Relaxed structures from a DFT study of SiCl4 adsorbed on α-quartz SiO2(10-10) with 7.6 vicinal silanols per nm²

They can include metastable forms and reference structures, such as a clean host or a free molecule. Learned potentials proposed many of the starting structures, and made any amorphous part.

A slab (Cl4H20O70Si31), relaxed in r2SCAN+rVV10 with the first 50 atoms held:
125
Lattice="11.1211 0 0 0.9374 11.7659 0 0 0 30" pbc="T T F"
O 2.27 1.44 5
O 9.13 3.794 5
O 4.869 6.147 5
O 11.729 8.5 5
O 7.468 10.853 5
H 1.326 1.627 5.058
H 8.186 3.98 5.058
H 3.925 6.333 5.058
H 10.785 8.686 5.058
H 6.524 11.04 5.058
H 9.507 0.821 5.15
H 5.245 3.174 5.15
H 0.985 5.527 5.15
H 7.845 7.88 5.15
H 3.584 10.234 5.15
O 10.154 1.363 5.607
O 5.894 3.716 5.607
O 1.633 6.069 5.607
O 8.493 8.422 5.607
O 4.232 10.776 5.607
Si 2.844 0.477 6.166
Si 9.704 2.83 6.166
Si 5.443 5.183 6.166
Si 1.182 7.536 6.166
Si 8.042 9.889 6.166
O 4.239 1.069 6.729
O 11.099 3.422 6.729
O 6.838 5.776 6.729
O 2.577 8.129 6.729
O 9.437 10.482 6.729
O 1.736 0.404 7.335
O 8.596 2.757 7.335
O 4.335 5.111 7.335
O 11.195 7.464 7.335
O 6.935 9.817 7.335
O 6.589 1.14 7.897
O 2.328 3.493 7.897
O 9.188 5.846 7.897
O 4.928 8.199 7.897
O 11.788 10.553 7.897
Si 5.005 1.33 8.123
Si 0.744 3.684 8.123
Si 7.604 6.037 8.123
Si 3.343 8.39 8.123
Si 10.203 10.743 8.123
Si 8.002 1.723 8.425
Si 3.741 4.076 8.425
Si 10.601 6.429 8.425
Si 6.34 8.782 8.425
Si 2.079 11.135 8.425
O 9.005 0.482 8.652
O 4.744 2.836 8.651
O 0.484 5.189 8.652
O 7.343 7.542 8.651
O 3.082 9.895 8.653
O 4.451 0.283 9.22
O 11.302 2.635 9.214
O 7.054 4.991 9.224
O 2.786 7.341 9.216
O 9.647 9.695 9.218
O 0.938 0.154 9.817
O 7.802 2.507 9.818
O 3.545 4.861 9.818
O 10.401 7.214 9.817
O 6.141 9.569 9.817
Si 0.592 1.622 10.398
Si 7.467 3.976 10.406
Si 3.204 6.331 10.399
Si 10.053 8.681 10.402
Si 5.801 11.036 10.404
O 1.911 2.2 11.136
O 8.793 4.541 11.148
O 4.526 6.908 11.135
O 11.369 9.253 11.153
O 7.12 11.606 11.151
O 10.454 1.495 11.399
O 6.208 3.853 11.408
O 1.944 6.204 11.397
O 8.784 8.553 11.39
O 4.537 10.914 11.4
O 4.271 2.278 12.353
O 11.143 4.653 12.398
O 6.868 6.998 12.402
O 2.612 9.355 12.375
O 9.469 11.708 12.398
Si 6.945 0.194 12.53
Si 2.689 2.542 12.508
Si 9.555 4.903 12.525
Si 5.281 7.255 12.521
Si 1.026 9.606 12.522
Si 9.987 0.61 12.676
Si 5.716 2.958 12.668
Si 1.48 5.315 12.67
Si 8.323 7.67 12.67
Si 4.063 10.024 12.669
O 6.756 1.748 12.904
O 2.514 4.097 12.886
O 9.365 6.459 12.885
O 5.102 8.811 12.893
O 11.961 11.16 12.896
O 2.136 1.593 13.72
O 9.006 3.953 13.738
O 4.703 6.304 13.719
O 11.614 8.649 13.736
O 7.331 11.005 13.739
H 2.822 0.027 14.015
O 10.124 1.503 14.014
H 1.205 1.661 13.985
H 9.691 2.381 14.023
O 5.793 3.844 14.012
H 8.091 4.055 14.041
H 5.36 4.723 13.999
O 1.631 6.213 14.007
H 3.768 6.376 13.972
H 1.201 7.094 14.008
O 8.473 8.568 14.004
H 10.685 8.698 14.011
H 8.036 9.445 14.02
O 4.188 10.912 14.012
H 6.399 11.065 14
Cl 7.134 6.142 16.003
Cl 10.405 6.583 16.252
Si 8.618 6.942 17.129
Cl 8.333 8.93 17.352
Cl 8.593 6.061 18.949

A slab (Cl4H20O70Si31), relaxed in r2SCAN+rVV10 with the first 50 atoms held:
125
Lattice="11.1211 0 0 0.9374 11.7659 0 0 0 30" pbc="T T F"
O 2.27 1.44 5
O 9.13 3.794 5
O 4.869 6.147 5
O 11.729 8.5 5
O 7.468 10.853 5
H 1.326 1.627 5.058
H 8.186 3.98 5.058
H 3.925 6.333 5.058
H 10.785 8.686 5.058
H 6.524 11.04 5.058
H 9.507 0.821 5.15
H 5.245 3.174 5.15
H 0.985 5.527 5.15
H 7.845 7.88 5.15
H 3.584 10.234 5.15
O 10.154 1.363 5.607
O 5.894 3.716 5.607
O 1.633 6.069 5.607
O 8.493 8.422 5.607
O 4.232 10.776 5.607
Si 2.844 0.477 6.166
Si 9.704 2.83 6.166
Si 5.443 5.183 6.166
Si 1.182 7.536 6.166
Si 8.042 9.889 6.166
O 4.239 1.069 6.729
O 11.099 3.422 6.729
O 6.838 5.776 6.729
O 2.577 8.129 6.729
O 9.437 10.482 6.729
O 1.736 0.404 7.335
O 8.596 2.757 7.335
O 4.335 5.111 7.335
O 11.195 7.464 7.335
O 6.935 9.817 7.335
O 6.589 1.14 7.897
O 2.328 3.493 7.897
O 9.188 5.846 7.897
O 4.928 8.199 7.897
O 11.788 10.553 7.897
Si 5.005 1.33 8.123
Si 0.744 3.684 8.123
Si 7.604 6.037 8.123
Si 3.343 8.39 8.123
Si 10.203 10.743 8.123
Si 8.002 1.723 8.425
Si 3.741 4.076 8.425
Si 10.601 6.429 8.425
Si 6.34 8.782 8.425
Si 2.079 11.135 8.425
O 9.005 0.482 8.652
O 4.744 2.835 8.652
O 0.483 5.189 8.652
O 7.343 7.542 8.652
O 3.082 9.895 8.651
O 4.447 0.282 9.217
O 11.31 2.635 9.217
O 7.049 4.99 9.22
O 2.791 7.343 9.22
O 9.639 9.694 9.214
O 0.945 0.155 9.818
O 7.803 2.507 9.818
O 3.545 4.864 9.817
O 10.396 7.214 9.816
O 6.143 9.567 9.818
Si 0.616 1.627 10.399
Si 7.462 3.975 10.403
Si 3.2 6.331 10.405
Si 10.049 8.682 10.399
Si 5.804 11.037 10.4
O 1.945 2.203 11.124
O 8.784 4.544 11.145
O 11.367 9.261 11.137
O 7.129 11.617 11.129
O 4.515 6.902 11.159
O 10.489 1.513 11.412
O 6.201 3.846 11.403
O 1.931 6.204 11.394
O 8.79 8.554 11.401
O 4.549 10.911 11.405
O 2.608 9.337 12.344
O 4.277 2.289 12.398
O 11.136 4.644 12.393
O 6.867 7.006 12.402
O 9.49 11.717 12.351
Si 6.967 0.196 12.502
Si 2.691 2.552 12.514
Si 9.549 4.895 12.523
Si 5.28 7.257 12.537
Si 1.026 9.602 12.507
Si 10.004 0.61 12.668
Si 5.731 2.958 12.675
Si 1.468 5.318 12.67
Si 8.326 7.668 12.677
Si 4.05 10.02 12.664
O 6.769 1.743 12.898
O 2.512 4.108 12.885
O 9.361 6.45 12.892
O 5.088 8.81 12.914
O 11.972 11.156 12.889
O 2.109 1.607 13.714
O 8.995 3.942 13.731
O 4.732 6.299 13.745
O 11.599 8.65 13.72
O 7.376 10.989 13.703
H 2.751 0.036 13.98
O 10.117 1.49 14.017
H 1.179 1.687 13.981
H 9.685 2.369 14.022
O 5.865 3.851 14.015
H 8.062 4.007 13.991
H 5.431 4.73 14.021
O 1.604 6.209 14.01
H 3.798 6.357 14.003
H 1.174 7.089 14.014
O 8.47 8.554 14.019
H 10.668 8.713 13.985
H 8.046 9.438 14.021
O 4.111 10.918 14
H 6.481 11.108 14.052
Cl 4.888 1.304 16.014
Cl 5.897 9.809 16.603
Cl 3.099 11.538 17.105
Si 5.116 11.581 17.195
Cl 4.749 0.177 19.101

A slab (Cl4H20O70Si31), relaxed in r2SCAN+rVV10 with the first 50 atoms held:
125
Lattice="11.1211 0 0 0.9374 11.7659 0 0 0 30" pbc="T T F"
O 2.27 1.44 5
O 9.13 3.794 5
O 4.869 6.147 5
O 11.729 8.5 5
O 7.468 10.853 5
H 1.326 1.627 5.058
H 8.186 3.98 5.058
H 3.925 6.333 5.058
H 10.785 8.686 5.058
H 6.524 11.04 5.058
H 9.507 0.821 5.15
H 5.245 3.174 5.15
H 0.985 5.527 5.15
H 7.845 7.88 5.15
H 3.584 10.234 5.15
O 10.154 1.363 5.607
O 5.894 3.716 5.607
O 1.633 6.069 5.607
O 8.493 8.422 5.607
O 4.232 10.776 5.607
Si 2.844 0.477 6.166
Si 9.704 2.83 6.166
Si 5.443 5.183 6.166
Si 1.182 7.536 6.166
Si 8.042 9.889 6.166
O 4.239 1.069 6.729
O 11.099 3.422 6.729
O 6.838 5.776 6.729
O 2.577 8.129 6.729
O 9.437 10.482 6.729
O 1.736 0.404 7.335
O 8.596 2.757 7.335
O 4.335 5.111 7.335
O 11.195 7.464 7.335
O 6.935 9.817 7.335
O 6.589 1.14 7.897
O 2.328 3.493 7.897
O 9.188 5.846 7.897
O 4.928 8.199 7.897
O 11.788 10.553 7.897
Si 5.005 1.33 8.123
Si 0.744 3.684 8.123
Si 7.604 6.037 8.123
Si 3.343 8.39 8.123
Si 10.203 10.743 8.123
Si 8.002 1.723 8.425
Si 3.741 4.076 8.425
Si 10.601 6.429 8.425
Si 6.34 8.782 8.425
Si 2.079 11.135 8.425
O 9.005 0.482 8.652
O 4.744 2.836 8.651
O 0.483 5.189 8.652
O 7.343 7.542 8.652
O 3.083 9.895 8.652
O 4.45 0.284 9.22
O 11.309 2.636 9.22
O 7.049 4.989 9.218
O 2.786 7.343 9.217
O 9.643 9.695 9.216
O 0.94 0.153 9.817
O 7.806 2.508 9.817
O 3.537 4.862 9.817
O 10.399 7.215 9.817
O 6.141 9.569 9.817
Si 0.607 1.623 10.401
Si 7.46 3.975 10.401
Si 3.194 6.329 10.401
Si 10.053 8.682 10.4
Si 5.8 11.037 10.404
O 1.937 2.192 11.13
O 8.778 4.548 11.148
O 4.514 6.897 11.149
O 11.369 9.259 11.144
O 7.12 11.612 11.147
O 10.474 1.501 11.41
O 6.195 3.846 11.392
O 1.926 6.212 11.393
O 8.79 8.554 11.397
O 4.538 10.913 11.402
O 4.28 2.297 12.4
O 11.13 4.647 12.393
O 6.868 6.997 12.391
O 2.607 9.345 12.367
O 9.475 11.711 12.385
Si 6.952 0.199 12.522
Si 2.693 2.551 12.511
Si 9.543 4.9 12.526
Si 5.281 7.253 12.524
Si 1.023 9.603 12.518
Si 9.993 0.61 12.677
Si 5.734 2.969 12.676
Si 1.463 5.318 12.664
Si 8.321 7.669 12.672
Si 4.056 10.019 12.666
O 6.771 1.754 12.898
O 2.508 4.109 12.866
O 9.36 6.456 12.895
O 5.098 8.809 12.891
O 11.963 11.157 12.9
O 2.127 1.602 13.716
O 8.989 3.949 13.735
O 4.728 6.304 13.736
O 11.596 8.647 13.726
O 7.335 11.014 13.732
H 2.806 0.017 14.019
O 10.116 1.497 14.02
H 1.198 1.674 13.99
H 9.685 2.377 14.025
O 5.884 3.877 14.003
H 8.054 4.012 13.992
H 5.442 4.752 14.012
O 1.605 6.203 14.009
H 3.793 6.357 13.989
H 1.173 7.083 14.018
O 8.452 8.562 14.01
H 10.665 8.71 13.991
H 8.022 9.442 14.015
O 4.164 10.899 14.013
H 6.403 11.08 13.995
Cl 4.911 1.315 16.055
Cl 2.863 3.915 16.228
Cl 1.748 0.885 16.943
Si 3.342 2.128 17.046
Cl 3.86 2.39 18.982
